Relaxed point defects in SrGeO3 (C2/c)

Each is one defect in a periodic cell, named by the atoms that it adds and removes. Nearby atoms may have rearranged, and its site needn't be the most stable one. Unless it was free, the lattice is the bulk crystal's, which may come from another functional.

Ge in place of one Sr atom (Ge19O54Sr17, charge +1, atomic moments summing to 0.8 μB), loosely relaxed in r2SCAN:
90
Lattice="-4.0967 0 10.4945 12.5624 0 -0.002 6.2812 10.9085 -0.001" pbc="T T T"
Sr 5.241 5.46 0.015
Sr 13.679 5.457 0.049
Sr 3.131 1.857 0.054
Sr 11.508 8.956 0.09
O 5.165 3.211 1.021
O 7.495 6.632 0.953
O 13.745 10.241 1.015
O 17.897 10.483 0.998
O 13.702 2.852 1.095
O 8.932 3.116 1.114
O 11.663 6.661 1.061
O 9.298 10.179 1.118
O 15.485 6.741 1.155
O 11.271 2.439 2.311
O 6.684 1.485 2.609
Ge 5.208 2.532 2.608
Ge 12.922 3.029 2.638
Ge 9.711 3.291 2.644
O 5.259 6.238 2.596
Ge 6.942 6.93 2.567
Ge 5.374 9.839 2.59
Ge 13.199 10.596 2.625
O 3.737 1.466 2.666
O 10.037 5.092 2.673
Ge 11.57 6.028 2.672
Ge 3.637 7.041 2.698
O 6.801 8.752 2.652
O 11.555 9.823 2.684
Ge 9.892 10.559 2.695
O 16.441 8.857 2.753
O 12.935 4.816 2.915
O 7.542 6.547 4.144
O 0.788 2.217 4.167
O 5.208 3.238 4.188
O 11.626 6.896 4.164
O 13.856 10.306 4.205
O 5.495 10.58 4.197
O 9.208 2.999 4.267
O 3.077 6.709 4.306
O 9.332 10.241 4.31
Ge -0.668 1.204 5.242
Sr 3.121 1.873 5.218
Sr 7.254 1.947 5.182
Sr 5.304 5.444 5.229
Sr 7.484 8.904 5.234
Sr 11.583 9.077 5.247
Sr 9.482 5.437 5.265
Sr 13.611 5.674 5.301
Sr 15.73 9.149 5.289
O 10.271 0.446 6.242
O 5.33 0.742 6.206
O 3.058 4.112 6.214
O 5.431 7.952 6.206
O 0.732 0.567 6.306
O 7.192 4.326 6.327
O 11.717 4.689 6.343
O 9.484 7.688 6.291
O 13.54 8.103 6.362
O 8.265 2.118 7.59
O 3.046 1.067 7.735
Ge 4.745 0.38 7.799
Ge 9.834 1.232 7.77
Ge 3.152 4.785 7.811
O 4.657 5.803 7.801
Ge 4.887 7.606 7.821
O 7.963 9.4 7.834
Ge 1.438 0.268 7.91
Ge 7.893 3.91 7.851
Ge 11.208 4.156 7.892
O 9.478 4.751 7.931
O 1.72 5.898 7.891
Ge 1.583 7.7 7.939
O 3.255 8.414 7.876
Ge 9.477 8.375 7.877
O 10.92 9.482 7.863
O -1.351 2.351 7.968
O -2.911 0.466 9.317
O 5.36 0.789 9.363
O 3.16 4.066 9.38
O 5.531 7.916 9.397
O 0.917 0.605 9.516
O 7.248 4.087 9.453
O -0.832 4.511 9.511
O 9.502 7.708 9.468
O 1.03 8.033 9.547
Sr 7.436 1.707 10.336
Sr 3.344 9.153 10.442
Sr 3.165 1.872 10.461
Sr 5.315 5.362 10.462
Sr 11.577 9.108 10.488
